Relaxed surfaces of GeAl15S16Te8 (Cm)

Miller indices refer to the conventional cell with roughly a = 14.2 Å, b = 14.1 Å, c = 10.1 Å, beta = 90.1°. A slab's termination, or an adsorbate's site, needn't be the most stable one. Unless it was free, the lattice is the bulk crystal's, which may come from another functional.

A (110) slab (30 Al, 2 Ge, 32 S and 16 Te atoms), relaxed in r2SCAN+rVV10 with the first 42 atoms held:
80
Lattice="10.0215 0 0 -0.0005 10.0783 0 0 0 34.0919" pbc="T T F"
Te 5.05 1.612 11.931
Te 0.04 6.631 11.925
Al 1.145 2.504 12.986
Al 6.145 7.548 13.014
S 8.876 2.773 13.132
S 3.854 7.807 13.117
S 1.371 0.245 13.154
S 6.356 5.294 13.235
Al 3.646 10.062 13.323
Al 8.65 5.026 13.35
Te 2.515 4.103 14.445
Te 7.541 9.173 14.433
Al 6.451 5.038 15.53
Ge 1.372 0.111 15.579
S 3.798 0.245 15.6
S 8.743 5.312 15.642
S 6.246 2.782 15.744
S 1.241 7.798 15.709
Al 3.963 2.504 15.828
Al 8.965 7.567 15.833
Te 5.015 6.631 16.941
Te 9.809 1.843 17.151
Al 6.097 2.503 18.032
Al 1.099 7.567 18.005
S 3.799 2.774 18.117
S 8.835 7.867 18.117
S 1.288 5.312 18.23
S 6.252 0.246 18.271
Al 3.579 5.026 18.34
Al 8.544 0.032 18.406
Te 2.487 9.173 19.44
Te 7.467 4.131 19.474
Al 1.382 5.038 20.522
S 3.676 5.295 20.635
Al 6.376 10.073 20.557
S 8.661 0.246 20.699
S 1.167 2.782 20.726
S 6.185 7.813 20.746
Al 3.895 7.549 20.848
Al 8.899 2.503 20.856
Te 9.981 6.631 21.947
Te 4.97 1.612 21.952
Te 8.751 2.083 6.524
S 4.677 3.7 7.046
S 8.914 8.051 7.634
Al 6.595 2.68 7.877
Al 8.331 0.102 8.064
S 1.307 5.312 8.225
S 6.021 0.412 8.269
Al 3.531 4.809 8.45
Al 0.696 7.517 8.677
Te 2.547 9.089 9.389
Te 7.394 4.251 9.787
S 8.705 0.308 10.421
Al 6.423 0.051 10.453
Al 1.416 4.969 10.531
S 3.738 5.249 10.644
S 1.231 2.74 10.688
S 6.253 7.846 10.712
Al 8.919 2.529 10.817
Al 3.984 7.55 10.841
Al 1.109 2.498 23.004
S 8.82 2.706 23.147
Al 6.04 7.491 23.074
S 3.758 7.783 23.122
S 1.298 0.261 23.19
S 6.332 5.248 23.191
Al 8.569 4.929 23.311
Al 3.532 10.023 23.357
Te 2.517 4.13 24.39
Te 7.581 9.091 24.407
Al 9.518 7.456 24.939
Al 4.377 2.538 25.094
Al 6.558 5.21 25.541
S 8.929 5.347 25.512
S 3.827 0.4 25.557
Ge 1.31 0.306 25.683
S 1.316 8.083 25.921
S 6.166 3.114 26.157
Te 5.514 7.271 26.528

A (110) slab (30 Al, 2 Ge, 32 S and 16 Te atoms, net moment 1.3 μB), relaxed in r2SCAN+rVV10 with the first 40 atoms held:
80
Lattice="10.0215 0 0 -0.0005 10.0783 0 0 0 33.2177" pbc="T T F"
Al 1.462 5.038 12.122
S 3.756 5.294 12.235
Al 6.456 10.073 12.157
S 8.741 0.246 12.3
S 1.247 2.782 12.326
S 6.265 7.813 12.346
Al 3.976 7.548 12.448
Al 8.979 2.503 12.456
Te 0.04 6.631 13.547
Te 5.05 1.612 13.552
Al 1.145 2.504 14.607
Al 6.145 7.548 14.635
S 3.854 7.807 14.738
S 1.371 0.245 14.775
S 8.876 2.773 14.753
S 6.356 5.294 14.856
Al 3.646 10.062 14.945
Al 8.65 5.026 14.972
Te 2.515 4.103 16.067
Te 7.541 9.173 16.055
Ge 1.372 0.111 17.2
S 3.798 0.245 17.221
Al 6.451 5.038 17.151
S 8.743 5.312 17.264
S 1.241 7.798 17.33
Al 3.963 2.504 17.449
S 6.246 2.782 17.365
Al 8.965 7.567 17.454
Te 5.015 6.631 18.562
Te 9.809 1.843 18.772
Al 1.099 7.567 19.626
Al 6.097 2.503 19.653
S 3.799 2.774 19.738
S 8.835 7.867 19.738
S 6.252 0.246 19.892
S 1.288 5.312 19.851
Al 8.544 0.032 20.028
Al 3.579 5.026 19.961
Te 7.467 4.131 21.095
Te 2.487 9.173 21.062
S 2.452 3.252 6.223
S 8.53 5.443 6.717
Ge 2.021 1.087 7.024
S 1.469 7.834 7.344
S 6.314 2.695 7.372
Al 4.153 3.509 7.497
Al 9.51 7.084 7.681
Al 7.169 4.643 8.236
Te 4.937 6.117 8.193
Te 9.904 1.792 8.634
Al 5.96 2.239 9.585
Al 1.353 7.662 9.575
S 3.743 2.696 9.663
S 9.004 7.79 9.769
S 6.364 0.07 9.852
S 1.354 5.352 9.854
Al 8.719 0 9.958
Al 3.585 4.92 10.033
Te 7.323 4.06 10.969
Te 2.646 9.241 11.074
Al 1.33 5.049 22.176
S 3.674 5.204 22.243
Al 6.418 9.979 22.152
S 8.654 0.263 22.328
S 6.162 7.751 22.42
Al 8.857 2.547 22.521
Al 3.904 7.423 22.457
S 1.115 2.827 22.591
Te 9.801 6.771 23.167
Te 4.889 1.346 23.741
Al 2.742 9.796 24.098
S 8.376 2.986 24.663
S 3.538 7.741 24.665
Al 5.951 7.755 24.762
Al 0.637 2.659 24.947
Al 8.881 5.268 25.109
S 1.166 0.503 25.333
Te 6.406 0.064 25.681
S 6.929 6.141 25.862
Te 1.021 4.637 26.483

A (100) slab (30 Al, 2 Ge, 32 S and 16 Te atoms), relaxed in r2SCAN+rVV10 with the first 32 atoms held:
80
Lattice="10.0783 0 0 0 14.1156 0 0 0 28.9138" pbc="T T F"
S 0.245 1.723 12.584
Al 2.503 2.001 12.627
Al 2.503 12.114 12.627
S 0.245 12.393 12.584
Te 4.103 0 12.681
Te 6.631 3.532 12.664
Al 2.503 5.069 12.664
S 0.246 5.348 12.723
Te 4.131 7.058 12.707
S 0.246 8.768 12.723
Al 2.503 9.047 12.664
Te 6.631 10.583 12.664
Al 10.073 7.058 14.245
Ge 0.111 0 14.291
S 2.773 3.51 14.356
S 2.773 10.605 14.356
S 7.798 0 14.476
S 7.813 7.058 14.513
Al 5.026 3.514 14.669
Al 5.026 10.601 14.669
Al 7.567 1.53 16.194
S 5.312 1.822 16.218
Te 9.173 3.526 16.219
S 5.295 5.212 16.216
Al 7.549 5.517 16.21
Te 1.612 7.058 16.225
Al 7.549 8.598 16.21
S 5.295 8.904 16.216
Te 9.173 10.589 16.219
S 5.312 12.293 16.218
Al 7.567 12.586 16.194
Te 1.843 0 16.523
S 7.748 0.007 7.182
S 7.869 7.292 7.494
Ge 9.976 8.508 7.474
Te 8.714 3.488 7.976
Al 6.733 1.84 8.129
Al 9.32 0.918 8.598
Te 1.6 0.106 9.002
S 5.313 5.218 9.04
Al 7.333 12.657 9.01
Al 7.434 5.668 9.051
Te 1.47 7.147 9.141
S 4.95 1.679 9.241
S 5.206 12.412 9.232
Al 7.259 8.572 9.317
S 5.121 8.794 9.279
Te 8.983 10.576 9.363
S 8.09 0.224 10.475
Al 5.037 3.565 10.478
Al 5.018 10.607 10.5
S 7.819 6.939 10.91
S 2.754 3.567 10.964
S 2.736 10.595 10.971
Al 0.155 14.083 11.081
Al 10.05 7.061 11.172
Al 5.23 3.501 17.698
Al 5.317 10.577 17.676
S 7.796 0.031 17.877
S 7.813 7.086 17.914
Al 0.014 7.084 18.337
S 3.05 3.769 18.381
S 3.064 10.589 18.374
Al 10.007 0.064 18.478
Te 3.67 14.061 19.418
S 10.012 5.26 19.713
S 9.86 12.348 19.74
S 0.084 1.81 19.836
S 0.231 8.794 19.79
Te 6.71 10.617 19.837
Al 1.868 12.146 19.81
Al 2.18 2.233 19.862
Te 6.625 3.621 19.853
Al 2.332 9.116 20.024
Al 4.286 4.422 20.233
Al 4.416 11.471 20.251
Al 1.706 5.418 20.824
Te 3.707 7.036 21.006
S 2.716 10.844 21.588
S 2.731 3.563 21.712

A (111) slab (30 Al, 2 Ge, 32 S and 16 Te atoms), relaxed in r2SCAN+rVV10 with the first 28 atoms held:
80
Lattice="10.0215 0 0 -0.0808 14.2129 0 0 0 28.5779" pbc="T T F"
S 1.29 11.716 12.528
S 6.246 1.129 12.575
S 1.288 4.676 12.554
S 6.185 8.224 12.575
Al 3.963 0.991 12.831
Al 3.579 4.551 12.835
Al 3.895 8.108 12.834
Al 3.566 11.651 12.832
Te 9.809 1.455 14.236
Te 7.461 11.803 14.246
S 3.799 2.796 14.264
Te 7.467 4.716 14.269
S 3.676 6.359 14.272
Te -0.041 8.232 14.26
S 3.773 9.907 14.276
Ge 1.292 13.332 14.342
S 3.717 13.441 14.262
Al 6.097 2.544 14.395
Al 1.382 6.098 14.373
Al 6.065 9.65 14.385
S 1.167 4.642 16.108
S 6.276 8.208 16.131
S 1.161 11.728 16.12
S 6.252 1.113 16.156
Al 8.544 1.056 16.403
Al 8.899 4.536 16.397
Al 8.57 8.099 16.402
Al 8.885 11.651 16.371
Al 0.232 12.486 6.559
Te 9.689 8.398 7.185
Te 9.83 1.21 7.316
Te 7.38 4.874 7.252
Te 7.293 12.099 7.435
Al 7.572 2.428 7.526
Al 7.507 9.585 7.482
S 1.247 4.8 8.861
S 6.321 8.347 8.942
S 1.055 11.857 8.893
S 6.405 1.174 8.998
Al 9.118 4.658 9.235
Al 8.596 8.081 9.524
Al 8.922 11.728 9.495
Al 8.654 0.994 9.634
Te 2.533 1.138 10.7
Te 4.954 4.715 10.677
Al 1.186 6.02 10.707
Te 2.504 8.25 10.687
Te 4.936 11.83 10.68
S 8.692 2.941 10.789
S 8.859 6.323 10.824
Al 1.135 13.167 10.753
Al 6.407 2.633 10.851
Al 6.327 9.69 10.852
S 8.626 9.954 10.868
S 8.842 13.461 10.985
Te 2.491 1.252 17.529
S 8.807 13.48 17.746
S 8.797 6.348 17.797
S 8.716 9.921 17.803
Te 4.99 11.664 17.818
S 8.621 2.82 17.853
Al 1.069 6.018 17.932
Al 1.103 13.357 17.856
Te 4.873 4.577 17.953
Al 6.287 2.438 18.117
Al 6.398 9.534 18.07
Te 2.331 8.216 18.327
S 6.041 0.899 19.643
S 6.418 8.096 19.702
Al 3.844 1.137 19.812
S 1.162 4.828 19.797
S 1.454 12.259 19.846
Al 3.675 11.374 19.979
Al 3.43 4.408 20.137
Al 4.317 8.095 20.261
Ge 1.455 7.016 20.869
S 2.939 13.351 20.912
S 3.334 2.605 21.366
S 3.674 6.291 21.475
S 3.634 9.818 21.48

A (310) slab (45 Al, 3 Ge, 48 S and 24 Te atoms, net moment 3 μB), relaxed in r2SCAN+rVV10 with the first 59 atoms held:
120
Lattice="10.0783 0 0 0.0005 22.3368 0 0 0 29.3671" pbc="T T F"
Te 1.842 4.519 11.626
Al 5.038 8.248 11.684
Al 10.073 19.44 11.714
Al 7.566 2.964 11.801
S 0.245 13.854 11.839
Al 2.503 14.132 11.791
S 5.312 2.695 11.917
S 2.782 8.335 11.967
S 7.813 19.526 11.968
Te 9.173 1.08 12.461
Te 4.103 12.252 12.48
S 7.867 4.956 12.926
S 0.245 10.588 12.937
S 2.773 16.113 12.949
S 5.295 21.818 12.995
Al 2.503 10.337 13.066
Al 7.549 21.526 13.087
Al 5.026 16.216 13.245
Al 0.032 5.087 13.316
Te 6.631 8.898 13.589
Te 1.612 20.071 13.592
Al 5.038 1.582 13.923
Ge 0.111 12.765 14.006
Al 2.503 7.442 14.078
Al 7.549 18.606 14.068
S 2.782 1.683 14.202
S 0.246 7.196 14.223
S 7.798 12.823 14.181
S 5.295 18.318 14.171
Te 9.173 16.722 14.71
Te 4.131 5.57 14.752
S 2.773 9.458 15.185
S 7.808 20.608 15.188
Al 2.503 3.671 15.346
S 0.246 3.954 15.312
Al 7.567 14.821 15.322
S 5.312 15.106 15.252
Al 5.026 9.554 15.484
Al 10.063 20.701 15.466
Te 6.631 2.214 15.835
Te 1.843 13.476 16.122
Al 10.073 6.06 16.21
Al 5.038 17.204 16.18
S 0.245 0.474 16.335
Al 2.503 0.751 16.287
Al 7.567 11.92 16.297
S 5.312 11.651 16.413
S 7.813 6.145 16.464
S 2.782 17.292 16.463
Te 9.173 10.036 16.957
Te 4.103 21.208 16.976
S 2.773 2.732 17.445
S 7.867 13.912 17.422
S 0.245 19.544 17.433
S 5.295 8.438 17.491
Al 7.549 8.146 17.583
Al 2.504 19.294 17.562
Al 5.026 2.836 17.741
Al 0.032 14.043 17.812
S 7.795 10.586 7.285
S 8.581 18.472 7.542
Te 2.613 19.193 7.511
S 5.538 16.507 7.741
Al 7.687 16.521 7.976
Te 9.194 14.451 8.143
Al 7.429 12.615 8.494
S 5.282 12.871 8.545
Al 0.311 18.788 8.717
Al 9.461 10.192 8.783
Al 6.909 9.466 9.11
Te 1.712 11.059 9.07
Te 8.754 7.597 9.234
Al 5.13 14.956 9.267
Te 7.191 0.068 9.519
Al 2.563 20.819 9.605
S 2.835 15.079 9.708
S 8.165 3.865 9.797
S 4.939 9.566 9.858
S 0.294 20.788 9.913
S 3.151 0.576 9.969
Ge 0.342 2.874 10.135
S 8.081 11.323 10.427
Te 4.219 18.989 10.532
S 0.347 17.445 10.637
Al 7.486 5.835 10.815
Al 2.572 17.032 10.849
Al 5.141 0.584 10.914
S 5.348 6.172 10.866
Al 0.17 11.771 10.97
Te 6.622 15.482 11.42
Te 6.673 17.827 18.041
Te 1.492 6.929 18.295
Al 5.16 10.533 18.354
Al 7.582 5.243 18.541
Al 2.275 16.447 18.533
Al 7.503 1.373 18.629
S 5.276 4.961 18.56
Te 3.738 14.261 18.582
Ge 0.198 21.701 18.568
S 0.146 16.135 18.652
S 7.949 21.621 18.79
S 2.924 10.466 19.038
Te 9.04 3.299 19.298
Al 5.025 19.294 19.345
S 0.076 12.706 19.63
S 5.387 1.637 19.664
S 7.625 7.185 19.706
S 2.879 18.453 19.663
Al 2.203 12.574 19.835
Te 6.6 11.206 20.342
Al 4.928 3.714 20.362
Al 9.791 7.423 20.355
Al 2.258 5.925 20.816
Al 4.308 10.481 21.027
S 9.712 9.497 21.097
Al 1.722 9.841 21.244
S 3.394 4.194 21.728
S 0.303 5.846 21.772
Te 3.517 8.082 21.981
S 2.693 11.778 22.014
